Relaxed point defects in Ag2CdSnSe2S2 (C2)

Each is one defect in a periodic cell, named by the atoms that it adds and removes. Nearby atoms may have rearranged, and its site needn't be the most stable one. Unless it was free, the lattice is the bulk crystal's, which may come from another functional.

One S vacancy (Ag12Cd6S11Se12Sn6, charge +2), relaxed in r2SCAN+rVV10:
47
Lattice="4.1672 -8.7172 5.3122 4.1672 8.7172 5.3122 -5.0877 0 10.513" pbc="T T T"
Ag 1.62 -3.072 3.826
Ag 1.918 3.334 4.404
Se -0.381 -1.396 4.464
Cd 4.142 0.117 5.306
Cd 4.119 5.849 5.36
Se 1.917 -4.351 6.101
Se 2.017 1.477 6.134
Ag 0.003 -0.225 6.748
S 4.76 -1.485 7.219
S -1.911 1.373 7.201
S 4.82 4.305 7.26
Sn 2.865 -2.805 7.91
Sn 2.948 2.966 8.011
S 0.996 -1.467 8.66
S 1.083 4.398 8.651
Ag -0.915 2.958 8.811
Ag -1.089 -2.819 9.123
Ag 5.667 -0.317 9.21
Se 3.65 -4.481 9.684
Se -3.116 -1.284 9.92
Se 3.847 1.53 9.899
Cd 1.526 -5.819 10.597
Cd 1.724 0.098 10.56
Cd 1.681 5.919 10.641
Se -0.352 1.694 11.133
Se -0.497 -4.261 11.264
Se 6.097 -1.55 11.429
Ag -1.806 -0.255 11.87
Ag 4.15 -3.34 11.975
Ag 4.109 2.699 12.24
S 2.368 -1.544 12.458
S 2.325 4.403 12.583
Sn 0.42 -2.796 13.142
Sn 0.326 -8.615 13.22
Sn 6.955 0.047 13.231
Sn 0.404 3.046 13.172
S -1.45 4.514 13.726
S -1.523 -1.526 13.913
S 5.028 1.29 14.014
Ag 2.986 -0.112 14.384
Se 1.159 -4.344 15.045
Se 1.139 1.599 15.138
Cd -1.219 -5.365 15.263
Se 3.723 -1.364 16.583
Ag 1.631 -2.926 17.187
Ag 1.751 2.828 17.439
S 2.494 1.286 19.239

One S vacancy (Ag12Cd6S11Se12Sn6, charge -2), loosely relaxed in r2SCAN+rVV10:
47
Lattice="4.1672 -8.7172 5.3122 4.1672 8.7172 5.3122 -5.0877 0 10.513" pbc="T T T"
Sn -0.9 0.121 2.629
Ag 1.3 2.653 3.119
Ag 1.65 -2.98 3.881
Se -0.483 -1.577 4.684
Cd 4.032 0.029 5.221
Cd 4.129 5.88 5.311
Se 2.016 1.674 5.84
Se 2.303 -4.465 5.977
Ag 0.166 -0.064 6.712
S -1.884 1.42 7.237
S 4.718 -1.416 7.259
S 4.832 4.344 7.277
Sn 2.885 -2.895 7.883
Sn 2.895 3.005 7.865
S 0.995 -1.537 8.604
S 0.972 4.295 8.614
Ag -1.104 -2.903 9.143
Ag -1.072 2.866 9.126
Ag 5.855 -0.134 9.156
Se 3.769 -4.41 9.754
Se 3.772 1.555 9.783
Se -3.022 -1.224 9.981
Cd 1.604 -5.838 10.508
Cd 1.669 0.108 10.488
Cd 1.578 5.793 10.638
Se -0.445 -4.308 11.286
Se -0.465 1.462 11.3
Se 6.221 -1.45 11.387
Ag 4.185 -3.076 12.021
Ag -3.112 0.568 12.011
Ag 4.313 2.82 12.113
S 2.272 -1.457 12.431
S 2.27 4.272 12.614
Sn 0.297 -2.7 13.147
Sn 0.346 2.932 13.236
Sn 0.349 -8.589 13.257
S -1.677 -1.311 13.62
S 5.218 1.332 13.911
S -1.547 4.272 13.921
Ag 3.255 -0.148 14.34
Se 1.178 -4.092 15.076
Se 1.154 1.44 15.155
Cd -0.397 -5.98 16.288
Se 3.671 -1.385 16.685
Ag 1.698 2.775 17.426
Ag 1.616 -2.977 17.463
S 2.701 1.51 19.35

One S vacancy (Ag12Cd6S11Se12Sn6, charge +1, atomic moments summing to 0.7 μB), relaxed in r2SCAN+rVV10:
47
Lattice="4.1672 -8.7172 5.3122 4.1672 8.7172 5.3122 -5.0877 0 10.513" pbc="T T T"
Ag 1.562 -3.076 3.837
Se -0.392 -1.355 4.416
Ag 1.905 3.303 4.398
Cd 4.103 0.103 5.306
Cd 4.065 5.891 5.383
Se 1.909 -4.37 6.109
Se 1.982 1.458 6.15
Ag -0.054 -0.278 6.734
S 4.742 -1.487 7.228
S -1.923 1.383 7.206
S 4.818 4.293 7.242
Sn 3.039 -8.432 7.797
Sn 2.858 -2.828 7.92
Sn 2.939 2.969 8.002
S 1.001 -1.464 8.663
S 1.083 4.398 8.656
Ag -0.914 2.954 8.809
Ag -1.089 -2.814 9.111
Ag 5.672 -0.351 9.242
Se 3.639 -4.478 9.713
Se -3.115 -1.29 9.929
Se 3.847 1.53 9.888
Cd 1.497 -5.863 10.542
Cd 1.723 0.105 10.568
Cd 1.73 5.965 10.609
Se -0.344 1.711 11.152
Se -0.498 -4.271 11.259
Se 6.126 -1.488 11.491
Ag -1.802 -0.238 11.877
Ag 4.169 -3.293 11.982
Ag 4.088 2.662 12.258
S 2.343 -1.544 12.461
S 2.318 4.402 12.573
Sn 0.403 -2.805 13.143
Sn 0.326 -8.62 13.226
Sn 0.414 3.049 13.204
S -1.452 4.506 13.752
S -1.549 -1.549 13.907
S 5.084 1.256 13.99
Ag 3.053 -0.147 14.377
Se 1.147 -4.345 15.052
Se 1.13 1.54 15.131
Cd -1.223 -5.384 15.283
Se 3.729 -1.384 16.609
Ag 1.621 -2.926 17.207
Ag 1.744 2.811 17.415
S 2.488 1.283 19.23

One S vacancy (Ag12Cd6S11Se12Sn6, charge -1, atomic moments summing to 0.7 μB), relaxed in r2SCAN+rVV10:
47
Lattice="4.1672 -8.7172 5.3122 4.1672 8.7172 5.3122 -5.0877 0 10.513" pbc="T T T"
Sn -0.858 0.184 2.601
Ag 1.247 2.597 3.153
Ag 1.664 -3.011 3.842
Se -0.422 -1.494 4.593
Cd 4.079 0.034 5.221
Cd 4.102 5.834 5.309
Se 2.031 1.643 5.846
Se 2.258 -4.437 5.998
Ag 0.175 -0.08 6.719
S -1.87 1.403 7.244
S 4.741 -1.4 7.274
S 4.826 4.308 7.275
Sn 2.897 -2.859 7.898
Sn 2.887 2.977 7.874
S 0.968 -1.555 8.605
S 0.99 4.319 8.605
Ag -1.116 -2.948 9.142
Ag -0.994 2.849 9.102
Ag 5.813 -0.089 9.185
Se 3.801 -4.378 9.762
Se 3.682 1.521 9.828
Se -3.045 -1.262 9.982
Cd 1.65 -5.817 10.537
Cd 1.575 0.053 10.537
Cd 1.614 5.869 10.584
Se -0.429 -4.331 11.295
Se -0.568 1.462 11.331
Se 6.278 -1.372 11.432
Ag 4.231 -3.039 12.021
Ag -3.146 0.539 12.001
Ag 4.272 2.81 12.128
S 2.269 -1.496 12.476
S 2.233 4.302 12.565
Sn 0.304 -2.765 13.189
Sn 0.316 2.957 13.226
Sn 0.356 -8.593 13.261
S -1.637 -1.354 13.652
S 5.317 1.354 13.894
S -1.634 4.232 13.903
Ag 3.307 -0.103 14.297
Se 1.202 -4.167 15.121
Se 1.189 1.461 15.116
Cd -0.53 -5.937 16.234
Se 3.692 -1.347 16.654
Ag 1.707 2.756 17.407
Ag 1.653 -2.929 17.452
S 2.697 1.507 19.355

One Se vacancy (Ag12Cd6S12Se11Sn6, charge +2), loosely relaxed in r2SCAN+rVV10:
47
Lattice="4.1672 -8.7172 5.3122 4.1672 8.7172 5.3122 -5.0877 0 10.513" pbc="T T T"
S 0.507 1.586 2.027
Ag 1.593 -2.828 3.494
Ag 1.992 2.526 3.717
Se -0.466 -1.41 4.493
Cd 4.109 -5.678 5.277
Cd 4.198 0.028 5.37
Cd 4.195 5.786 5.389
Se 2.083 -4.051 5.824
Se 2.056 1.462 6.061
Ag -0.027 -0.07 6.668
S 4.815 -1.542 7.295
S -1.989 1.348 7.303
S 4.843 4.18 7.266
Sn 2.867 -8.634 7.929
Sn 2.868 -2.855 7.975
Sn 2.904 2.932 7.993
S 1.031 -1.326 8.513
S 0.986 4.232 8.693
Ag -0.919 -2.785 8.87
Ag 5.679 -0.044 9.024
Ag -1.017 2.779 9.098
Se -2.98 -1.409 9.937
Se 3.697 1.476 9.913
Cd 1.561 0.08 10.581
Cd 1.61 5.835 10.621
Cd 0.994 -6.206 10.756
Se -0.538 -4.144 11.166
Se 6.294 -1.35 11.26
Se -0.517 1.498 11.343
Ag 4.408 3.014 11.914
Ag -2.634 0.053 12.158
S 2.264 -1.606 12.378
S 2.322 4.312 12.545
Ag 4.475 -2.618 12.609
Sn 0.377 -2.88 13.205
Sn 0.412 2.974 13.209
Sn 0.289 8.689 13.326
S -1.485 -1.433 13.842
S 5.1 1.464 13.785
S -1.502 4.344 13.857
Ag 3.213 -0.176 14.193
Se 1.188 -4.303 15.133
Se 1.225 1.437 15.098
Se 3.709 -1.345 16.571
Ag 1.729 -2.933 17.349
Ag 1.831 2.77 17.272
S 2.6 1.417 19.215

One Se vacancy (Ag12Cd6S12Se11Sn6, charge +1, atomic moments summing to 0.7 μB), loosely relaxed in r2SCAN+rVV10:
47
Lattice="4.1672 -8.7172 5.3122 4.1672 8.7172 5.3122 -5.0877 0 10.513" pbc="T T T"
S 0.507 1.597 2.018
Ag 1.613 -2.869 3.541
Ag 1.987 2.526 3.726
Se -0.45 -1.416 4.49
Cd 4.075 -5.652 5.277
Cd 4.183 0.006 5.398
Cd 4.181 5.803 5.366
Se 2.101 -4.043 5.896
Se 2.042 1.467 6.067
Ag -0.039 -0.116 6.709
S 4.847 4.209 7.241
S 4.786 -1.56 7.292
S -1.988 1.368 7.272
Sn 2.878 -8.625 7.941
Sn 2.92 2.943 7.968
Sn 2.955 -3.01 8.169
S 1.07 -1.395 8.509
S 1 4.246 8.678
Ag -0.939 -2.766 8.862
Ag 5.659 -0.046 8.995
Ag -0.998 2.773 9.087
Se -2.993 -1.386 9.922
Se 3.696 1.505 9.905
Cd 1.555 0.066 10.506
Cd 1.626 5.841 10.615
Cd 1 -6.16 10.739
Se -0.55 -4.126 11.167
Se 6.293 -1.322 11.258
Se -0.503 1.501 11.333
Ag 4.414 3.018 11.937
Ag -2.635 0.065 12.148
S 2.259 -1.589 12.362
S 2.316 4.315 12.544
Ag 4.47 -2.601 12.605
Sn 0.374 -2.86 13.203
Sn 0.411 2.974 13.205
S -1.485 -1.422 13.834
S 5.096 1.455 13.8
S -1.503 4.349 13.84
Ag 3.203 -0.192 14.202
Se 1.185 -4.313 15.108
Se 1.211 1.434 15.087
Se 3.713 -1.354 16.574
Ag 1.694 -2.943 17.332
Ag 1.83 2.768 17.265
Sn 4.457 -0.005 18.617
S 2.596 1.422 19.213

One Ag vacancy (Ag11Cd6S12Se12Sn6, charge -1), relaxed in r2SCAN+rVV10:
47
Lattice="4.1672 -8.7172 5.3122 4.1672 8.7172 5.3122 -5.0877 0 10.513" pbc="T T T"
S 0.746 1.279 1.876
Ag 1.689 -2.914 3.748
Ag 1.585 2.759 3.673
Se -0.445 -1.396 4.517
Cd 4.188 -5.81 5.37
Se 2.081 -4.277 5.999
Se 2.078 1.521 5.99
Ag 0.05 -0.104 6.775
S 4.774 -1.456 7.243
S -1.905 1.443 7.219
S 4.789 4.365 7.281
Sn 2.946 -8.605 7.906
Sn 2.879 -2.81 7.933
Sn 2.904 2.981 7.914
S 0.957 -1.51 8.636
S 0.974 4.278 8.624
Ag -1.194 -2.866 9.108
Ag 5.763 -0.1 9.119
Ag -0.903 2.669 9.196
Se 3.762 -4.304 9.805
Se 3.681 1.492 9.844
Se -2.962 -1.125 9.996
Cd 1.651 -5.746 10.56
Cd 1.526 0.09 10.594
Cd 1.625 5.867 10.553
Se -0.437 -4.275 11.257
Se 6.246 -1.414 11.355
Se -0.632 1.377 11.437
Ag 4.213 -3.04 12.084
Ag 4.221 2.82 12.072
S 2.263 -1.507 12.505
S 2.25 4.341 12.538
Sn 0.378 -8.648 13.226
Sn 0.331 -2.81 13.22
Sn 0.336 2.97 13.162
S -1.545 -1.378 13.658
S 5.178 1.417 13.919
S -1.522 4.352 13.907
Ag 3.185 -0.092 14.345
Se 1.193 -4.335 15.094
Se 1.175 1.535 15.112
Cd -0.942 0.008 15.708
Cd -0.817 5.954 15.807
Se 3.693 -1.393 16.613
Ag 1.634 -3.026 17.35
Ag 1.679 2.869 17.335
S 2.622 1.438 19.155

One Cd vacancy (Ag12Cd5S12Se12Sn6, charge -2), relaxed in r2SCAN+rVV10:
47
Lattice="4.1672 -8.7172 5.3122 4.1672 8.7172 5.3122 -5.0877 0 10.513" pbc="T T T"
S 0.536 1.522 1.796
Ag 1.542 2.736 3.688
Ag 1.641 -3.074 3.906
Se -0.433 -1.43 4.517
Se 2.327 -4.415 6.011
Se 2.083 1.543 6.012
Ag 0.049 -0.11 6.746
S -1.913 1.408 7.204
S 4.786 -1.452 7.319
S 4.833 4.34 7.267
Sn 2.968 -8.583 7.928
Sn 2.862 -2.855 7.88
Sn 2.933 2.99 7.943
S 0.997 -1.46 8.63
S 0.994 4.287 8.628
Ag -0.976 -3.004 9.029
Ag 5.883 -0.037 9.071
Ag -1.131 2.956 9.068
Se 3.726 -4.276 9.846
Se -2.98 -1.368 9.774
Se 3.756 1.531 9.868
Cd 1.627 -5.747 10.565
Cd 1.623 0.107 10.566
Cd 1.624 5.866 10.566
Se -0.47 -4.277 11.285
Se -0.509 1.528 11.267
Se 6.232 -1.381 11.368
Ag 4.207 -3.009 12.107
Ag -2.641 -0.037 12.083
Ag 4.381 2.953 12.069
S 2.247 -1.455 12.51
S 2.257 4.289 12.505
Sn 0.28 -8.579 13.208
Sn 0.319 2.99 13.187
Sn 0.387 -2.858 13.253
S -1.539 -1.46 13.821
S 5.162 1.405 13.932
S -1.58 4.344 13.863
Ag 3.199 -0.113 14.398
Se 0.927 -4.41 15.12
Se 1.168 1.545 15.121
Cd -0.918 0.02 15.822
Cd -0.916 5.902 15.822
Se 3.684 -1.434 16.625
Ag 1.593 -3.067 17.23
Ag 1.716 2.733 17.443
S 2.708 1.522 19.342

One Cd vacancy (Ag12Cd5S12Se12Sn6, charge -1, atomic moments summing to 0.8 μB), relaxed in r2SCAN+rVV10:
47
Lattice="4.1672 -8.7172 5.3122 4.1672 8.7172 5.3122 -5.0877 0 10.513" pbc="T T T"
S 0.527 1.536 1.769
Ag 1.534 2.741 3.669
Ag 1.616 -3.046 3.908
Se -0.438 -1.407 4.526
Cd 4.167 0.014 5.311
Se 2.331 -4.41 5.989
Se 2.076 1.538 6
Ag 0.034 -0.081 6.767
S -1.927 1.414 7.242
S 4.79 -1.477 7.319
S 4.822 4.327 7.287
Sn 2.969 -8.606 7.89
Sn 2.866 -2.879 7.901
Sn 2.909 2.98 7.943
S 0.994 -1.48 8.615
S 0.977 4.299 8.623
Ag -1.001 -2.973 9.046
Ag 5.878 0.021 9.003
Ag -1.136 2.967 9.089
Se -2.987 -1.365 9.836
Se 3.727 -4.305 9.858
Se 3.745 1.518 9.867
Cd 1.627 -5.785 10.566
Cd 1.625 0.066 10.567
Cd 1.624 5.865 10.571
Se -0.476 -4.309 11.273
Se 6.237 -1.37 11.298
Se -0.495 1.517 11.266
Ag 4.386 2.96 12.046
Ag 4.241 -2.976 12.09
Ag -2.626 0.016 12.136
S 2.251 -1.479 12.523
S 2.273 4.296 12.515
Sn 0.281 -8.599 13.247
Sn 0.382 -2.884 13.234
Sn 0.34 2.98 13.19
S -1.545 -1.483 13.82
S -1.573 4.331 13.843
S 5.178 1.41 13.894
Ag 3.212 -0.08 14.37
Se 0.916 -4.411 15.148
Se 1.172 1.539 15.136
Cd -0.917 5.856 15.822
Se 3.689 -1.402 16.612
Ag 1.626 -3.037 17.224
Ag 1.72 2.737 17.468
S 2.722 1.543 19.376

One Sn vacancy (Ag12Cd6S12Se12Sn5, charge -4), relaxed in r2SCAN+rVV10:
47
Lattice="4.1672 -8.7172 5.3122 4.1672 8.7172 5.3122 -5.0877 0 10.513" pbc="T T T"
S 0.535 1.346 2.086
Ag 1.669 2.815 3.626
Ag 1.232 -2.868 3.937
Se -0.591 -1.114 4.302
Cd 4.007 0.059 5.252
Cd 4.011 6.036 5.435
Cd 4.214 -5.947 5.511
Se 2.1 -4.306 5.995
Se 1.961 1.55 6.032
Ag 0 -0.37 6.649
S 4.742 -1.454 7.233
S -1.901 1.398 7.206
S 4.821 4.322 7.265
Sn 2.895 -2.884 7.939
Sn 2.901 2.982 7.939
S 0.983 4.323 8.612
S 1.051 -1.454 8.651
Ag -0.961 -2.968 9.041
Ag -0.987 2.803 9.065
Ag 5.783 -0.387 9.244
Se -2.98 -1.373 9.809
Se 3.694 -4.318 9.874
Se 3.837 1.553 9.85
Cd 1.572 -5.947 10.372
Cd 1.778 6.032 10.45
Cd 1.793 0.059 10.631
Se -0.423 -4.309 11.276
Se -0.382 1.469 11.294
Se 6.381 -1.121 11.59
Ag 4.556 -2.884 11.925
Ag -2.585 0.018 12.101
Ag 4.139 2.828 12.252
S 2.195 4.406 12.469
S 2.327 -1.561 12.552
Sn 0.35 -8.639 13.197
Sn 0.351 -2.818 13.197
Sn 0.351 3.023 13.197
S -1.621 -1.551 13.837
S 5.247 1.346 13.798
S -1.492 4.41 13.927
Ag 3.28 0.011 14.279
Se 1.127 -4.313 15.115
Se 1.09 1.473 15.1
Se 3.683 -1.371 16.583
Ag 1.663 -2.973 17.347
Ag 1.703 2.796 17.331
S 2.597 1.389 19.195

One Sn vacancy (Ag12Cd6S12Se12Sn5, charge -3, atomic moments summing to 0.7 μB), loosely relaxed in r2SCAN+rVV10:
47
Lattice="4.1672 -8.7172 5.3122 4.1672 8.7172 5.3122 -5.0877 0 10.513" pbc="T T T"
S 0.485 1.342 2.087
Ag 1.654 2.794 3.628
Ag 1.255 -2.864 3.938
Se -0.604 -1.13 4.283
Cd 4.038 0.051 5.254
Cd 4.035 6.033 5.421
Cd 4.199 -5.95 5.483
Se 2.083 -4.303 5.999
Se 1.98 1.54 6.022
Ag 0.008 -0.364 6.621
S -1.89 1.377 7.212
S 4.757 -1.453 7.252
S 4.816 4.337 7.275
Sn 2.895 -2.869 7.938
Sn 2.899 2.978 7.934
S 1.036 -1.456 8.635
S 0.987 4.347 8.586
Ag -0.972 2.82 9.045
Ag -0.973 -2.968 9.056
Ag 5.77 -0.396 9.29
Se -2.975 -1.357 9.831
Se 3.719 -4.324 9.86
Se 3.82 1.544 9.851
Cd 1.594 -5.947 10.402
Cd 1.757 6.022 10.465
Cd 1.763 0.052 10.623
Se -0.418 -4.33 11.272
Se -0.394 1.491 11.288
Se 6.407 -1.12 11.634
Ag 4.538 -2.863 11.905
Ag -2.594 0.07 12.109
Ag 4.164 2.809 12.23
S 2.221 4.392 12.475
S 2.318 -1.555 12.556
Sn 0.348 -8.65 13.198
Sn 0.347 -2.832 13.196
Sn 0.354 3.03 13.199
S -1.619 -1.537 13.823
S 5.264 1.344 13.807
S -1.507 4.401 13.924
Ag 3.279 0.033 14.277
Se 1.121 -4.329 15.115
Se 1.112 1.489 15.105
Se 3.683 -1.371 16.576
Ag 1.666 -2.979 17.337
Ag 1.691 2.806 17.357
S 2.576 1.359 19.197

One interstitial S atom (Ag12Cd6S13Se12Sn6, charge -2), loosely relaxed in r2SCAN+rVV10:
49
Lattice="4.1672 -8.7172 5.3122 4.1672 8.7172 5.3122 -5.0877 0 10.513" pbc="T T T"
S 0.572 1.359 2.188
Ag 1.551 -2.941 3.72
Ag 0.616 3.033 4.269
Se -0.529 -1.505 4.531
Se 2.086 1.655 5.805
Se 2.104 -4.266 5.911
Ag 0.246 -0.029 6.635
S -1.861 1.34 7.194
S 4.269 -0.786 7.305
S 4.835 4.222 7.268
S 5.295 -3.991 7.778
Sn 2.918 8.555 7.797
Sn 3.083 -2.936 7.915
Sn 2.885 2.936 7.868
Sn -3.71 0.032 8.036
S 0.968 -1.59 8.418
S 0.971 4.288 8.532
Ag 5.939 0.1 8.911
Ag -1.191 2.928 9.026
Ag -0.874 -3.039 9.213
Se 3.71 1.562 9.84
Se -2.907 -1.425 9.946
Cd 1.599 0.004 10.225
Se 2.88 -4.097 10.292
Cd 1.224 -6.093 10.533
Cd 1.68 5.591 10.601
Se 6.332 -1.525 11.074
Se -0.324 1.576 11.174
Se -0.811 -4.523 11.347
Ag -2.422 0.211 12.014
Ag 4.486 2.764 12.061
Ag 4.251 -2.726 12.205
S 2.127 -1.294 12.384
S 2.505 4.256 12.582
Sn 0.377 -2.891 12.935
Sn 0.649 2.842 13.215
S -1.539 -1.529 13.667
S 5.106 1.111 13.799
S -1.269 4.007 13.854
S -1.262 -7.172 14.127
Ag 3.331 -0.608 14.433
Se 1.315 -3.922 15.034
Se 1.426 1.283 15.116
Cd -0.939 0.137 15.472
Cd -0.793 5.62 15.669
Cd -0.612 -5.458 16.189
Se 3.806 -1.572 16.809
Ag 1.343 -1.949 17.213
Ag 1.464 2.356 17.514

One interstitial S atom (Ag12Cd6S13Se12Sn6, charge -1, atomic moments summing to 0.8 μB), loosely relaxed in r2SCAN+rVV10:
49
Lattice="4.1672 -8.7172 5.3122 4.1672 8.7172 5.3122 -5.0877 0 10.513" pbc="T T T"
S 0.603 1.361 2.118
Ag 1.562 -2.983 3.696
Ag 1.278 3.119 4.064
Se -0.499 -1.499 4.547
Cd 4.279 -5.546 5.547
Se 1.958 -4.257 5.951
Se 1.966 1.57 5.962
Ag 0.098 -0.194 6.764
S -1.868 1.337 7.238
S 4.425 -0.933 7.278
S 4.831 4.225 7.256
S 5.212 -4.055 7.539
Sn 3.027 -2.933 7.903
Sn 2.878 2.966 7.916
Sn 2.912 8.659 7.903
Sn -3.762 0.056 7.995
S 1.021 -1.594 8.561
S 0.986 4.301 8.626
Ag 5.935 0.049 8.989
Ag -1.064 2.855 9.044
Ag -0.87 -3.094 9.095
Se -2.886 -1.452 9.834
Se 3.716 1.509 9.819
Se 3.293 -4.248 10.21
Cd 1.563 0.083 10.368
Cd 1.375 -5.951 10.631
Cd 1.629 5.73 10.642
Se 6.313 -1.444 11.196
Se -0.701 -4.44 11.315
Se -0.425 1.555 11.277
Ag -2.512 0.021 11.981
Ag 4.311 2.711 12.065
Ag 4.292 -2.829 12.225
S 2.193 -1.406 12.352
S 2.378 4.245 12.549
Sn 0.348 -2.832 12.989
Sn 0.522 2.883 13.26
S -1.561 -1.515 13.729
S 5.159 1.274 13.89
S -1.342 4.149 13.944
Ag 3.335 -0.388 14.284
Se 1.271 -4.067 14.969
Se 1.332 1.299 15.09
Cd -1.023 0.175 15.549
Cd -0.812 5.767 15.785
Se 3.771 -1.408 16.679
Ag 1.372 -2.223 17.032
Ag 1.521 2.463 17.428
S 2.824 1.541 19.356

One interstitial Se atom (Ag12Cd6S12Se13Sn6, charge -2), loosely relaxed in r2SCAN+rVV10:
49
Lattice="4.1672 -8.7172 5.3122 4.1672 8.7172 5.3122 -5.0877 0 10.513" pbc="T T T"
S 0.541 1.391 2.215
Ag 1.611 -2.975 3.736
Ag 0.419 2.972 4.34
Se -0.484 -1.507 4.495
Se 2.048 1.668 5.786
Se 2.136 -4.265 5.951
Ag 0.212 -0.029 6.623
S 4.245 -0.723 7.193
S -1.878 1.346 7.209
S 4.832 4.211 7.291
Sn 2.901 8.543 7.77
Sn 3.078 -2.868 7.932
Sn 2.874 2.919 7.857
Se 5.453 -3.899 7.955
Sn -3.719 0.028 8.054
S 0.96 -1.559 8.429
S 0.969 4.283 8.529
Ag 5.917 0.096 8.845
Ag -1.206 2.945 9.032
Ag -0.87 -3.031 9.231
Se 3.712 1.557 9.84
Se -2.896 -1.406 9.975
Se 2.765 -4.087 10.314
Cd 1.605 0.011 10.264
Cd 1.187 -6.147 10.521
Cd 1.727 5.604 10.557
Se 6.339 -1.534 11.029
Se -0.315 1.592 11.179
Se -0.832 -4.549 11.34
Ag -2.447 0.261 12.03
Ag 4.278 -2.768 12.146
Ag 4.507 2.742 12.078
S 2.158 -1.307 12.403
S 2.551 4.29 12.559
Sn 0.385 -2.904 12.893
Sn 0.726 2.842 13.194
S -1.529 -1.53 13.616
S 5.07 1.047 13.8
S -1.206 3.908 13.957
S -1.271 -7.183 14.141
Ag 3.327 -0.711 14.517
Se 1.286 -3.906 15.037
Se 1.473 1.265 15.098
Cd -0.959 0.217 15.358
Cd -0.764 5.621 15.69
Cd -0.585 -5.442 16.232
Se 3.834 -1.658 16.889
Ag 1.285 -1.821 17.013
Ag 1.458 2.345 17.498

One interstitial Se atom (Ag12Cd6S12Se13Sn6, charge -1, atomic moments summing to 0.7 μB), loosely relaxed in r2SCAN+rVV10:
49
Lattice="4.1672 -8.7172 5.3122 4.1672 8.7172 5.3122 -5.0877 0 10.513" pbc="T T T"
S 0.589 1.368 2.096
Ag 1.57 -3.012 3.705
Ag 0.648 2.867 4.153
Se -0.464 -1.471 4.5
Cd 4.366 -5.481 5.621
Se 1.995 1.594 5.902
Se 2.036 -4.264 5.959
Ag 0.137 -0.132 6.715
S 4.339 -0.806 7.15
S -1.87 1.328 7.246
S 4.837 4.206 7.251
Sn 2.889 8.615 7.823
Se 5.341 -3.864 7.905
Sn 2.99 -2.839 7.898
Sn 2.884 2.939 7.889
Sn -3.745 0.034 8.034
S 0.974 -1.553 8.546
S 0.989 4.281 8.598
Ag 5.942 0.063 8.856
Ag -1.11 2.885 9.038
Ag -0.881 -3.089 9.182
Se 3.733 1.503 9.811
Se -2.879 -1.434 9.904
Se 3.035 -4.189 10.269
Cd 1.602 0.055 10.391
Cd 1.284 -6.079 10.605
Cd 1.715 5.695 10.583
Se 6.325 -1.467 11.096
Se -0.347 1.59 11.251
Se -0.727 -4.49 11.36
Ag -2.436 0.123 11.992
Ag 4.387 2.686 12.056
Ag 4.334 -2.835 12.182
S 2.198 -1.427 12.399
S 2.506 4.292 12.531
Sn 0.348 -2.867 13.001
Sn 0.642 2.925 13.221
S -1.564 -1.529 13.691
S 5.106 1.162 13.855
S -1.276 4.053 13.93
Ag 3.321 -0.546 14.42
Se 1.277 -4.015 15.061
Se 1.417 1.321 15.063
Cd -0.99 0.278 15.382
Cd -0.794 5.704 15.734
Se 3.828 -1.535 16.781
Ag 1.295 -1.971 16.938
Ag 1.507 2.404 17.464
S 2.86 1.536 19.402

One interstitial Ag atom (Ag13Cd6S12Se12Sn6, charge +1), relaxed in r2SCAN+rVV10:
49
Lattice="4.1672 -8.7172 5.3122 4.1672 8.7172 5.3122 -5.0877 0 10.513" pbc="T T T"
S 0.647 1.425 2.039
Ag 1.629 2.851 3.835
Ag 1.686 -3.034 3.906
Se -0.393 -1.416 4.562
Cd 4.169 -5.922 5.33
Ag 4.18 -3.074 5.347
Cd 4.184 0.194 5.341
Cd 4.173 5.89 5.326
Se 2.051 1.544 6.069
Se 1.982 -4.407 6.209
Ag 0.027 -0.086 6.78
S -1.921 1.426 7.22
S 4.797 4.402 7.322
S 4.73 -1.436 7.356
Sn 2.913 -8.656 7.988
Sn 2.917 3.022 7.965
Sn 2.816 -2.819 8.107
S 0.94 -1.429 8.671
S 0.993 4.299 8.687
Ag -0.942 -3.045 9.01
Ag -0.759 2.566 9.078
Ag 5.874 -0.127 9.188
Se -2.966 -1.43 9.757
Se 3.781 1.469 9.793
Se 3.761 -4.299 9.926
Cd 1.64 -5.736 10.598
Cd 1.635 0.139 10.586
Cd 1.635 5.906 10.586
Se -0.49 -4.306 11.259
Se 6.234 -1.418 11.411
Se -0.517 1.448 11.395
Ag -2.618 -0.164 11.99
Ag 4.005 2.564 12.127
Ag 4.222 -3.034 12.176
S 2.332 -1.425 12.504
S 2.259 4.305 12.496
Sn 0.457 -2.817 13.069
Sn 0.361 -8.657 13.185
Sn 0.337 3.02 13.213
S -1.451 -1.434 13.832
S -1.551 4.385 13.863
S 5.204 1.434 13.967
Ag 3.235 -0.055 14.379
Se 1.276 -4.403 14.968
Se 1.218 1.556 15.115
Se 3.668 -1.403 16.597
Ag 1.617 -3.037 17.265
Ag 1.608 2.871 17.348
S 2.627 1.434 19.123

One interstitial Cd atom (Ag12Cd7S12Se12Sn6, charge +2), loosely relaxed in r2SCAN+rVV10:
49
Lattice="4.1672 -8.7172 5.3122 4.1672 8.7172 5.3122 -5.0877 0 10.513" pbc="T T T"
S 0.642 1.427 2.058
Ag 1.602 -2.951 3.808
Ag 1.66 2.834 3.839
Se -0.413 -1.381 4.561
Se 1.997 1.547 6.085
Se 2.058 -4.351 6.153
Ag -0.031 -0.084 6.797
S -1.948 1.45 7.237
S 4.635 -1.429 7.333
S 4.794 4.383 7.28
Sn 2.894 -8.668 7.95
Sn 2.893 3.045 7.952
Sn 2.74 -2.822 8.198
S 0.88 -1.41 8.691
S 0.972 4.326 8.67
Ag -0.993 -3.045 9.012
Ag -0.794 2.624 9.072
Ag 5.845 -0.115 9.165
Se -2.983 -1.419 9.764
Se 3.782 1.489 9.761
Se 3.751 -4.344 9.914
Cd 1.623 -5.791 10.566
Cd 1.63 0.197 10.561
Cd 1.624 5.918 10.563
Se -0.507 -4.349 11.218
Se 6.226 -1.423 11.37
Se -0.528 1.475 11.372
Ag -2.604 -0.115 11.972
Ag 4.23 -3.047 12.123
Ag 4.032 2.624 12.072
S 2.365 -1.405 12.442
S 2.27 4.33 12.461
Sn 0.506 -2.819 12.93
Sn 0.353 -8.667 13.178
Sn 0.353 3.044 13.176
S -1.392 -1.432 13.8
S -1.551 4.378 13.849
S 5.195 1.447 13.897
Ag 3.271 -0.078 14.336
Se 1.195 -4.344 14.976
Se 1.25 1.554 15.049
Cd -0.914 -6.038 15.819
Cd -0.919 -2.954 15.823
Cd -0.92 0.359 15.819
Cd -0.922 5.891 15.819
Se 3.662 -1.382 16.57
Ag 1.639 -2.947 17.328
Ag 1.579 2.834 17.298
S 2.603 1.424 19.074
